Relaxed surfaces of PbCZr3 (Pm-3m)

Miller indices refer to the conventional cell with roughly a = 4.6 Å. A slab's termination, or an adsorbate's site, needn't be the most stable one. Unless it was free, the lattice is the bulk crystal's, which may come from another functional.

A (100) slab (2 C, 2 Pb and 6 Zr atoms), relaxed in r2SCAN with the first 5 atoms held:
10
Lattice="4.5877 0 0 0 4.5877 0 0 0 21.8816" pbc="T T F"
Pb 0 0 6.186
Zr 2.294 2.294 6.352
Zr 2.294 0 8.544
Zr 0 2.294 8.544
C 2.294 2.294 8.544
Pb 0 0 10.813
Zr 2.294 2.294 10.79
Zr 2.294 0 12.939
Zr 0 2.294 12.939
C 2.294 2.294 13.239

A (100) slab (2 C, 2 Pb and 6 Zr atoms), relaxed in r2SCAN with the first 5 atoms held:
10
Lattice="4.5877 0 0 0 4.5877 0 0 0 21.8816" pbc="T T F"
C 2.294 2.294 6.102
Zr 2.294 0 6.405
Zr 0 2.294 6.405
Pb 0 0 8.544
Zr 2.294 2.294 8.544
Zr 2.294 0 10.702
Zr 0 2.294 10.702
C 2.294 2.294 10.873
Zr 2.294 2.294 12.991
Pb 0 0 13.11

A (100) slab with O added as an adsorbate (4 C, 1 O, 4 Pb and 12 Zr atoms), relaxed in r2SCAN with the first 10 atoms held:
21
Lattice="4.5877 4.5877 0 -4.5877 4.5877 0 0 0 21.8816" pbc="T T F"
Pb 0 0 6.186
Pb 0 4.588 6.186
Zr -2.294 2.294 6.352
Zr 2.294 2.294 6.352
C -2.294 2.294 8.544
Zr 0 2.294 8.544
C 2.294 2.294 8.544
Zr -2.294 4.588 8.544
Zr 2.294 4.588 8.544
Zr 0 6.882 8.544
Pb 0 0 10.711
Zr -2.294 2.294 10.821
Zr 2.294 2.294 10.821
Pb 0 4.588 10.943
Zr 0 2.149 13.082
Zr -2.44 4.589 13.082
Zr 2.44 4.589 13.082
Zr 0 7.029 13.083
C -2.294 2.295 13.265
C 2.294 2.295 13.265
O 0 0.001 13.681
